Relaxed structures from a DFT study of SiH3(NMe2) adsorbed on TiN(111), with a full layer of O in the places of the next N, and H on one O in three

They can include metastable forms and reference structures, such as a clean host or a free molecule. Learned potentials proposed many of the starting structures, and made any amorphous part.

A slab (C2H13N37O24SiTi48), relaxed in r2SCAN+rVV10 with the first 48 atoms held:
125
Lattice="10.3475 0 0 -5.1737 8.9612 0 0 0 31" pbc="T T F"
O 1.725 0 5
O 6.898 0 5
O -0.862 1.494 5
O 4.311 1.494 5
O 1.725 2.987 5
O 6.898 2.987 5
O -0.862 4.481 5
O 4.311 4.481 5
O -3.449 5.974 5
O 1.725 5.974 5
O -0.862 7.468 5
O 4.311 7.468 5
Ti 3.449 0 5.95
Ti 8.623 0 5.95
Ti 0.862 1.494 5.95
Ti 6.036 1.494 5.95
Ti -1.725 2.987 5.95
Ti 3.449 2.987 5.95
Ti 0.862 4.481 5.95
Ti 6.036 4.481 5.95
Ti -1.725 5.974 5.95
Ti 3.449 5.974 5.95
Ti -4.311 7.468 5.95
Ti 0.862 7.468 5.95
N 0 0 7.17
N 5.174 0 7.17
N 2.587 1.494 7.17
N 7.761 1.494 7.17
N 0 2.987 7.17
N 5.174 2.987 7.17
N -2.587 4.481 7.17
N 2.587 4.481 7.17
N 0 5.974 7.17
N 5.174 5.974 7.17
N -2.587 7.468 7.17
N 2.587 7.468 7.17
Ti 1.725 0 8.389
Ti 6.898 0 8.389
Ti -0.862 1.494 8.389
Ti 4.311 1.494 8.389
Ti 1.725 2.987 8.389
Ti 6.898 2.987 8.389
Ti -0.862 4.481 8.389
Ti 4.311 4.481 8.389
Ti -3.449 5.974 8.389
Ti 1.725 5.974 8.389
Ti -0.862 7.468 8.389
Ti 4.311 7.468 8.389
N 0.862 1.497 9.617
N 6.034 1.498 9.617
N -1.719 2.986 9.615
N 3.453 2.988 9.617
N 0.861 4.476 9.614
N 6.034 4.477 9.613
N -1.726 5.977 9.614
N 3.446 5.978 9.616
N -4.309 7.468 9.614
N 0.866 7.469 9.616
N -1.726 8.959 9.613
N 3.447 8.958 9.615
Ti 5.175 0.001 10.839
Ti 2.587 1.494 10.841
Ti 7.76 1.494 10.841
Ti 2.587 4.48 10.843
Ti 7.762 4.475 10.833
Ti 0 5.971 10.835
Ti 5.168 5.972 10.834
Ti 5.173 8.959 10.838
Ti 0.003 2.987 10.858
Ti 5.176 2.993 10.86
Ti -2.586 7.471 10.854
Ti 2.585 7.471 10.858
N -0.858 1.504 12.07
N 4.313 1.498 12.075
N 1.712 2.988 12.073
N 6.885 2.986 12.071
N -0.855 4.469 12.067
N 4.317 4.469 12.072
N -3.448 5.98 12.056
N 1.731 5.983 12.07
N -0.871 7.471 12.061
N 4.301 7.468 12.071
N -3.443 8.953 12.066
N 1.732 8.951 12.072
Ti -1.689 5.924 13.235
Ti 0.78 7.468 13.248
Ti 3.476 0.05 13.271
Ti 8.665 0.075 13.257
Ti 0.904 1.423 13.25
Ti 6.074 1.421 13.252
Ti 3.366 2.985 13.253
Ti 8.539 2.995 13.25
Ti 0.902 4.556 13.258
Ti 6.076 4.554 13.251
Ti 3.498 5.905 13.252
Ti 5.976 7.472 13.252
O 2.585 1.486 14.284
O 7.76 1.494 14.277
O -2.588 4.492 14.276
O 2.585 4.48 14.277
O -0.008 5.974 14.279
O 5.179 5.976 14.282
O -2.591 7.449 14.332
O -0.003 8.957 14.28
O 5.172 8.956 14.277
O -0.003 2.987 14.385
O 5.174 2.988 14.386
O 2.585 7.466 14.385
H -0.008 2.989 15.347
H 5.176 2.997 15.348
H 2.579 7.462 15.346
H -2.599 7.231 15.365
H -1.384 8.742 16.718
H -3.806 8.755 16.696
H -1.384 4.703 16.841
H 6.488 4.719 16.813
N -2.606 7.037 16.845
H -0.511 7.216 16.85
H 5.649 7.243 16.856
C -3.82 7.788 17.205
C -1.381 7.766 17.211
Si -2.623 5.343 17.327
H -1.303 7.913 18.295
H -3.891 7.951 18.287
H -2.641 5.28 18.818

A slab (C2H13N37O24SiTi48), relaxed in r2SCAN+rVV10 with the first 48 atoms held:
125
Lattice="10.3475 0 0 -5.1737 8.9612 0 0 0 31" pbc="T T F"
O 1.725 0 5
O 6.898 0 5
O -0.862 1.494 5
O 4.311 1.494 5
O 1.725 2.987 5
O 6.898 2.987 5
O -0.862 4.481 5
O 4.311 4.481 5
O -3.449 5.974 5
O 1.725 5.974 5
O -0.862 7.468 5
O 4.311 7.468 5
Ti 3.449 0 5.95
Ti 8.623 0 5.95
Ti 0.862 1.494 5.95
Ti 6.036 1.494 5.95
Ti -1.725 2.987 5.95
Ti 3.449 2.987 5.95
Ti 0.862 4.481 5.95
Ti 6.036 4.481 5.95
Ti -1.725 5.974 5.95
Ti 3.449 5.974 5.95
Ti -4.311 7.468 5.95
Ti 0.862 7.468 5.95
N 0 0 7.17
N 5.174 0 7.17
N 2.587 1.494 7.17
N 7.761 1.494 7.17
N 0 2.987 7.17
N 5.174 2.987 7.17
N -2.587 4.481 7.17
N 2.587 4.481 7.17
N 0 5.974 7.17
N 5.174 5.974 7.17
N -2.587 7.468 7.17
N 2.587 7.468 7.17
Ti 1.725 0 8.389
Ti 6.898 0 8.389
Ti -0.862 1.494 8.389
Ti 4.311 1.494 8.389
Ti 1.725 2.987 8.389
Ti 6.898 2.987 8.389
Ti -0.862 4.481 8.389
Ti 4.311 4.481 8.389
Ti -3.449 5.974 8.389
Ti 1.725 5.974 8.389
Ti -0.862 7.468 8.389
Ti 4.311 7.468 8.389
N 0.861 1.498 9.615
N 6.035 1.498 9.616
N -1.72 2.987 9.617
N 3.454 2.989 9.616
N 0.86 4.477 9.616
N 6.035 4.478 9.614
N -1.725 5.977 9.615
N 3.446 5.978 9.616
N -4.308 7.468 9.613
N 0.865 7.468 9.617
N -1.726 8.959 9.612
N 3.445 8.957 9.614
Ti 5.173 0.001 10.838
Ti 10.343 0.001 10.833
Ti 2.587 1.498 10.835
Ti 7.761 1.493 10.841
Ti 2.586 4.48 10.843
Ti 7.761 4.477 10.839
Ti -0.001 5.973 10.841
Ti 5.169 5.973 10.834
Ti 0.004 2.987 10.859
Ti 5.177 2.991 10.859
Ti -2.584 7.469 10.854
Ti 2.586 7.469 10.858
N -0.858 1.503 12.069
N 4.316 1.501 12.07
N 1.712 2.989 12.071
N 6.886 2.986 12.072
N -0.859 4.475 12.076
N 4.318 4.468 12.071
N -3.443 5.978 12.06
N 1.73 5.983 12.072
N -0.873 7.467 12.066
N 4.297 7.467 12.067
N -3.444 8.956 12.056
N 1.733 8.95 12.071
Ti 0.905 1.424 13.244
Ti 0.78 7.469 13.25
Ti 5.975 7.465 13.233
Ti 3.481 0.05 13.256
Ti 8.671 0.07 13.257
Ti 6.078 1.421 13.25
Ti 3.366 2.981 13.252
Ti 8.541 2.991 13.252
Ti 0.903 4.555 13.26
Ti 6.077 4.554 13.254
Ti -1.695 5.927 13.267
Ti 3.495 5.904 13.252
O 2.585 1.482 14.282
O 7.762 1.488 14.277
O 2.587 4.477 14.277
O 7.757 4.48 14.28
O -0.005 5.973 14.284
O 5.178 5.976 14.278
O -2.601 7.476 14.331
O -5.163 8.951 14.276
O -0.004 8.96 14.276
O 0 2.981 14.385
O 5.173 2.984 14.385
O 2.588 7.465 14.385
H 0.005 2.964 15.347
H 5.174 2.981 15.347
H 2.592 7.457 15.347
H -2.793 7.605 15.363
H -2.026 5.856 16.739
H -0.882 7.992 16.692
H 3.37 0.526 16.827
H 0.759 0.975 16.813
N -2.963 7.734 16.837
H 4.748 7.76 16.817
H 6.563 5.798 16.865
C -2.892 6.315 17.223
C -1.733 8.461 17.191
Si -4.452 8.547 17.314
H -2.803 6.191 18.309
H -1.559 8.464 18.274
H -4.505 8.581 18.806

A slab (C2H13N37O24SiTi48), relaxed in r2SCAN+rVV10 with the first 48 atoms held:
125
Lattice="10.3475 0 0 -5.1737 8.9612 0 0 0 31" pbc="T T F"
O 1.725 0 5
O 6.898 0 5
O -0.862 1.494 5
O 4.311 1.494 5
O 1.725 2.987 5
O 6.898 2.987 5
O -0.862 4.481 5
O 4.311 4.481 5
O -3.449 5.974 5
O 1.725 5.974 5
O -0.862 7.468 5
O 4.311 7.468 5
Ti 3.449 0 5.95
Ti 8.623 0 5.95
Ti 0.862 1.494 5.95
Ti 6.036 1.494 5.95
Ti -1.725 2.987 5.95
Ti 3.449 2.987 5.95
Ti 0.862 4.481 5.95
Ti 6.036 4.481 5.95
Ti -1.725 5.974 5.95
Ti 3.449 5.974 5.95
Ti -4.311 7.468 5.95
Ti 0.862 7.468 5.95
N 0 0 7.17
N 5.174 0 7.17
N 2.587 1.494 7.17
N 7.761 1.494 7.17
N 0 2.987 7.17
N 5.174 2.987 7.17
N -2.587 4.481 7.17
N 2.587 4.481 7.17
N 0 5.974 7.17
N 5.174 5.974 7.17
N -2.587 7.468 7.17
N 2.587 7.468 7.17
Ti 1.725 0 8.389
Ti 6.898 0 8.389
Ti -0.862 1.494 8.389
Ti 4.311 1.494 8.389
Ti 1.725 2.987 8.389
Ti 6.898 2.987 8.389
Ti -0.862 4.481 8.389
Ti 4.311 4.481 8.389
Ti -3.449 5.974 8.389
Ti 1.725 5.974 8.389
Ti -0.862 7.468 8.389
Ti 4.311 7.468 8.389
N 0.86 1.497 9.616
N 6.035 1.499 9.616
N -1.72 2.987 9.617
N 3.454 2.989 9.616
N 0.86 4.476 9.615
N 6.035 4.478 9.614
N -1.726 5.976 9.615
N 3.447 5.978 9.617
N -4.309 7.468 9.614
N 0.866 7.468 9.616
N -1.726 8.958 9.611
N 3.446 8.958 9.614
Ti 5.175 0.002 10.835
Ti 10.343 0 10.835
Ti 2.587 1.497 10.834
Ti 7.76 1.493 10.842
Ti -2.586 4.478 10.84
Ti 2.586 4.479 10.841
Ti 0 5.972 10.839
Ti 5.171 5.974 10.838
Ti 0.003 2.986 10.859
Ti 5.177 2.991 10.859
Ti -2.586 7.468 10.854
Ti 2.586 7.469 10.858
N -0.859 1.503 12.07
N 4.317 1.502 12.066
N 1.711 2.988 12.071
N 6.885 2.986 12.073
N -0.859 4.474 12.075
N 4.317 4.468 12.072
N -3.445 5.98 12.065
N 1.73 5.981 12.07
N -0.871 7.465 12.061
N 4.301 7.467 12.071
N 1.733 8.95 12.071
N -3.447 8.953 12.057
Ti 3.484 0.051 13.241
Ti 0.903 1.422 13.245
Ti 0.78 7.469 13.247
Ti 8.671 0.07 13.259
Ti 6.075 1.419 13.252
Ti 3.366 2.981 13.25
Ti 8.54 2.99 13.253
Ti 0.901 4.554 13.259
Ti 6.078 4.553 13.257
Ti -1.696 5.925 13.263
Ti 3.492 5.902 13.25
Ti 5.976 7.467 13.252
O 2.586 1.477 14.276
O 7.759 1.488 14.277
O -2.588 4.482 14.284
O 2.585 4.475 14.277
O -0.002 5.973 14.28
O 5.173 5.973 14.277
O -2.59 7.478 14.332
O -5.169 8.954 14.282
O -0.009 8.956 14.279
O 0 2.981 14.385
O 5.171 2.982 14.385
O 2.585 7.463 14.385
H 0.001 2.961 15.347
H 5.165 2.968 15.347
H 2.58 7.456 15.346
H -2.591 7.676 15.368
H 6.596 6.104 16.691
H -1.33 6.169 16.705
H 1.292 1.179 16.822
H -0.49 7.711 16.848
H 3.765 1.238 16.863
H 5.672 7.594 16.869
N -2.588 7.846 16.853
C -3.784 7.066 17.209
C -1.346 7.139 17.208
Si 2.536 0.576 17.343
H -3.848 6.891 18.29
H -1.262 6.984 18.29
H 2.508 0.636 18.834

A slab (C2H13N37O24SiTi48), relaxed in r2SCAN+rVV10 with the first 48 atoms held:
125
Lattice="10.3475 0 0 -5.1737 8.9612 0 0 0 31" pbc="T T F"
O 1.725 0 5
O 6.898 0 5
O -0.862 1.494 5
O 4.311 1.494 5
O 1.725 2.987 5
O 6.898 2.987 5
O -0.862 4.481 5
O 4.311 4.481 5
O -3.449 5.974 5
O 1.725 5.974 5
O -0.862 7.468 5
O 4.311 7.468 5
Ti 3.449 0 5.95
Ti 8.623 0 5.95
Ti 0.862 1.494 5.95
Ti 6.036 1.494 5.95
Ti -1.725 2.987 5.95
Ti 3.449 2.987 5.95
Ti 0.862 4.481 5.95
Ti 6.036 4.481 5.95
Ti -1.725 5.974 5.95
Ti 3.449 5.974 5.95
Ti -4.311 7.468 5.95
Ti 0.862 7.468 5.95
N 0 0 7.17
N 5.174 0 7.17
N 2.587 1.494 7.17
N 7.761 1.494 7.17
N 0 2.987 7.17
N 5.174 2.987 7.17
N -2.587 4.481 7.17
N 2.587 4.481 7.17
N 0 5.974 7.17
N 5.174 5.974 7.17
N -2.587 7.468 7.17
N 2.587 7.468 7.17
Ti 1.725 0 8.389
Ti 6.898 0 8.389
Ti -0.862 1.494 8.389
Ti 4.311 1.494 8.389
Ti 1.725 2.987 8.389
Ti 6.898 2.987 8.389
Ti -0.862 4.481 8.389
Ti 4.311 4.481 8.389
Ti -3.449 5.974 8.389
Ti 1.725 5.974 8.389
Ti -0.862 7.468 8.389
Ti 4.311 7.468 8.389
N 0.861 1.497 9.616
N 6.034 1.498 9.616
N -1.72 2.988 9.616
N 3.454 2.988 9.616
N 0.861 4.477 9.613
N 6.034 4.477 9.614
N -1.726 5.978 9.616
N 3.448 5.978 9.616
N -4.307 7.468 9.616
N 0.867 7.468 9.616
N -1.727 8.958 9.613
N 3.447 8.958 9.614
Ti 5.174 0 10.837
Ti 2.587 1.494 10.838
Ti 7.76 1.493 10.838
Ti -2.586 4.479 10.839
Ti 2.587 4.48 10.838
Ti 0 5.973 10.837
Ti 5.173 5.974 10.84
Ti 5.173 8.96 10.838
Ti 0.001 2.989 10.857
Ti 5.175 2.99 10.857
Ti -2.586 7.469 10.857
Ti 2.587 7.47 10.857
N -0.858 1.502 12.068
N 4.317 1.503 12.068
N 1.712 2.986 12.068
N 6.886 2.987 12.071
N -0.857 4.469 12.068
N 4.318 4.469 12.071
N -3.446 5.983 12.069
N 1.729 5.983 12.068
N -0.874 7.468 12.067
N 4.3 7.468 12.071
N -3.443 8.949 12.069
N 1.731 8.95 12.069
Ti 0.904 1.423 13.249
Ti -1.687 5.907 13.248
Ti 0.781 7.469 13.248
Ti 3.489 0.069 13.255
Ti 8.664 0.071 13.257
Ti 6.076 1.422 13.252
Ti 3.367 2.988 13.251
Ti 8.542 2.986 13.251
Ti 0.901 4.55 13.251
Ti 6.077 4.552 13.258
Ti 3.489 5.904 13.251
Ti 5.957 7.468 13.258
O 2.586 1.49 14.271
O 7.759 1.49 14.273
O 2.582 4.479 14.274
O 7.761 4.478 14.274
O -0.004 5.971 14.272
O 5.17 5.97 14.273
O -0.002 8.956 14.274
O 5.171 8.96 14.272
O 0.001 2.981 14.383
O 5.171 2.983 14.385
O -2.586 7.465 14.372
O 2.585 7.466 14.383
H 0.009 2.967 15.346
H 5.166 2.974 15.347
H -2.515 7.509 15.339
H 2.579 7.462 15.346
H 1.358 5.797 16.294
H -0.96 4.631 16.383
H -1.794 7.968 16.816
C 1.245 6.007 17.365
C -0.847 4.783 17.465
H 1.71 6.969 17.596
N -0.149 6.019 17.77
H -0.307 3.929 17.895
H -1.848 4.791 17.902
H 1.793 5.233 17.916
Si -1.043 7.453 18.011
H -0.105 8.525 18.418
H -2.086 7.211 19.04

A slab (C2H13N37O24SiTi48), relaxed in rev-vdW-DF2 with the first 48 atoms held:
125
Lattice="10.362 0 0 -5.181 8.9737 0 0 0 31.0434" pbc="T T F"
O 1.727 0 5.007
O 6.908 0 5.007
O -0.863 1.496 5.007
O 4.317 1.496 5.007
O 1.727 2.991 5.007
O 6.908 2.991 5.007
O -0.863 4.487 5.007
O 4.317 4.487 5.007
O -3.454 5.982 5.007
O 1.727 5.982 5.007
O -0.863 7.479 5.007
O 4.317 7.479 5.007
Ti 3.454 0 5.958
Ti 8.635 0 5.958
Ti 0.863 1.496 5.958
Ti 6.045 1.496 5.958
Ti -1.727 2.991 5.958
Ti 3.454 2.991 5.958
Ti 0.863 4.487 5.958
Ti 6.045 4.487 5.958
Ti -1.727 5.982 5.958
Ti 3.454 5.982 5.958
Ti -4.317 7.479 5.958
Ti 0.863 7.479 5.958
N 0 0 7.18
N 5.181 0 7.18
N 2.591 1.496 7.18
N 7.772 1.496 7.18
N 0 2.991 7.18
N 5.181 2.991 7.18
N -2.591 4.487 7.18
N 2.591 4.487 7.18
N 0 5.982 7.18
N 5.181 5.982 7.18
N -2.591 7.479 7.18
N 2.591 7.479 7.18
Ti 1.727 0 8.401
Ti 6.908 0 8.401
Ti -0.863 1.496 8.401
Ti 4.317 1.496 8.401
Ti 1.727 2.991 8.401
Ti 6.908 2.991 8.401
Ti -0.863 4.487 8.401
Ti 4.317 4.487 8.401
Ti -3.454 5.982 8.401
Ti 1.727 5.982 8.401
Ti -0.863 7.479 8.401
Ti 4.317 7.479 8.401
N 0.863 1.499 9.63
N 6.043 1.501 9.63
N -1.722 2.991 9.629
N 3.458 2.993 9.63
N 0.862 4.483 9.628
N 6.042 4.484 9.627
N -1.728 5.986 9.627
N 3.451 5.987 9.63
N -4.315 7.479 9.628
N 0.867 7.48 9.629
N -1.728 8.972 9.626
N 3.451 8.971 9.628
Ti -2.589 4.482 10.849
Ti 5.182 0.002 10.854
Ti 2.591 1.497 10.855
Ti 7.771 1.496 10.856
Ti 0.003 2.992 10.873
Ti 5.183 2.996 10.874
Ti 2.591 4.487 10.857
Ti 0.001 5.98 10.85
Ti 5.176 5.982 10.85
Ti -2.59 7.481 10.869
Ti 2.589 7.481 10.873
Ti 5.18 8.973 10.853
N -0.859 1.506 12.085
N 4.32 1.501 12.088
N 1.714 2.992 12.088
N 6.895 2.991 12.085
N -0.856 4.476 12.082
N 4.322 4.475 12.086
N -3.452 5.989 12.071
N 1.733 5.992 12.085
N -0.872 7.481 12.075
N 4.307 7.479 12.086
N -3.448 8.966 12.08
N 1.735 8.964 12.086
Ti 3.481 0.05 13.283
Ti 8.678 0.074 13.274
Ti 0.905 1.425 13.267
Ti 6.082 1.424 13.269
Ti 3.372 2.989 13.271
Ti 8.552 2.998 13.267
Ti 0.903 4.562 13.275
Ti 6.085 4.56 13.267
Ti -1.694 5.933 13.255
Ti 3.501 5.914 13.269
Ti 0.782 7.478 13.265
Ti 5.987 7.481 13.269
O 2.589 1.488 14.31
O 7.771 1.496 14.303
O -2.592 4.496 14.302
O 2.588 4.486 14.303
O -0.007 5.984 14.306
O 5.186 5.984 14.307
O -0.003 8.97 14.305
O 5.181 8.969 14.303
O -0.003 2.991 14.41
O 5.181 2.992 14.411
O -2.593 7.462 14.361
O 2.589 7.476 14.41
H -0.008 2.993 15.382
H 5.182 3.003 15.383
H -2.591 7.3 15.414
H 2.584 7.472 15.382
H -1.291 8.833 16.777
H -3.726 8.938 16.773
H -1.429 4.787 16.932
H 6.446 4.88 16.878
N -2.583 7.168 16.919
H -0.472 7.264 16.917
H 5.683 7.45 16.946
C -1.327 7.854 17.278
C -3.77 7.965 17.287
Si -2.66 5.464 17.415
H -1.239 8.005 18.37
H -3.828 8.135 18.377
H -2.695 5.409 18.914

A slab (C2H13N37O24SiTi48), relaxed in vdW-DF2 with the first 48 atoms held:
125
Lattice="10.6041 0 0 -5.3021 9.1834 0 0 0 31.7688" pbc="T T F"
O 1.768 0 5.124
O 7.069 0 5.124
O -0.883 1.531 5.124
O 4.418 1.531 5.124
O 1.768 3.061 5.124
O 7.069 3.061 5.124
O -0.883 4.592 5.124
O 4.418 4.592 5.124
O -3.535 6.122 5.124
O 1.768 6.122 5.124
O -0.883 7.653 5.124
O 4.418 7.653 5.124
Ti 3.534 0 6.098
Ti 8.837 0 6.098
Ti 0.883 1.531 6.098
Ti 6.186 1.531 6.098
Ti -1.768 3.061 6.098
Ti 3.534 3.061 6.098
Ti 0.883 4.592 6.098
Ti 6.186 4.592 6.098
Ti -1.768 6.122 6.098
Ti 3.534 6.122 6.098
Ti -4.418 7.653 6.098
Ti 0.883 7.653 6.098
N 0 0 7.348
N 5.302 0 7.348
N 2.651 1.531 7.348
N 7.953 1.531 7.348
N 0 3.061 7.348
N 5.302 3.061 7.348
N -2.651 4.592 7.348
N 2.651 4.592 7.348
N 0 6.122 7.348
N 5.302 6.122 7.348
N -2.651 7.653 7.348
N 2.651 7.653 7.348
Ti 1.768 0 8.597
Ti 7.069 0 8.597
Ti -0.883 1.531 8.597
Ti 4.418 1.531 8.597
Ti 1.768 3.061 8.597
Ti 7.069 3.061 8.597
Ti -0.883 4.592 8.597
Ti 4.418 4.592 8.597
Ti -3.535 6.122 8.597
Ti 1.768 6.122 8.597
Ti -0.883 7.653 8.597
Ti 4.418 7.653 8.597
N -1.769 9.181 9.85
N 0.882 1.535 9.853
N 6.184 1.536 9.853
N -1.761 3.061 9.852
N 3.54 3.063 9.853
N 0.882 4.587 9.851
N 6.183 4.588 9.85
N -1.769 6.127 9.85
N 3.532 6.127 9.853
N -4.414 7.654 9.851
N 0.888 7.654 9.852
N 3.532 9.18 9.852
Ti 5.303 0.002 11.097
Ti 2.652 1.532 11.098
Ti 7.953 1.531 11.1
Ti 0.003 3.062 11.134
Ti 5.305 3.067 11.133
Ti -2.649 4.588 11.094
Ti 2.651 4.591 11.101
Ti 0 6.12 11.095
Ti 5.298 6.123 11.095
Ti -2.649 7.657 11.129
Ti 2.65 7.657 11.132
Ti 5.302 9.182 11.098
N -0.88 1.539 12.367
N 4.422 1.538 12.367
N 1.756 3.062 12.369
N 7.058 3.061 12.367
N -0.877 4.582 12.366
N 4.423 4.582 12.367
N -3.533 6.128 12.356
N 1.772 6.13 12.366
N -0.89 7.654 12.357
N 4.409 7.654 12.368
N -3.531 9.177 12.361
N 1.774 9.175 12.368
Ti 3.571 0.067 13.585
Ti 8.888 0.084 13.588
Ti 6.231 1.448 13.581
Ti 0.932 1.45 13.58
Ti 3.439 3.059 13.582
Ti 8.741 3.068 13.581
Ti 0.929 4.679 13.589
Ti 6.234 4.676 13.582
Ti 3.588 6.043 13.58
Ti -1.727 6.058 13.572
Ti 0.789 7.655 13.577
Ti 6.111 7.656 13.584
O 2.651 1.524 14.617
O 7.952 1.53 14.611
O -2.654 4.597 14.61
O 2.649 4.591 14.611
O -0.005 6.124 14.614
O 5.305 6.123 14.611
O -0.004 9.182 14.612
O 5.303 9.179 14.615
O -0.003 3.061 14.725
O 5.302 3.062 14.724
O -2.648 7.644 14.679
O 2.65 7.651 14.724
H -0.013 3.063 15.695
H 5.3 3.071 15.694
H -2.614 7.583 15.697
H 2.65 7.644 15.693
H 2.115 0.394 17.123
H -0.851 8.858 17.08
H -0.439 7.163 17.339
H 6.282 5.654 17.392
N -2.519 7.582 17.389
H -4.477 8.409 17.424
H -1.96 5.013 17.525
C -1.102 7.968 17.66
C -3.462 8.695 17.706
Si -2.996 5.969 17.961
H -0.933 8.177 18.725
H -3.442 8.954 18.773
H -3.087 5.944 19.448
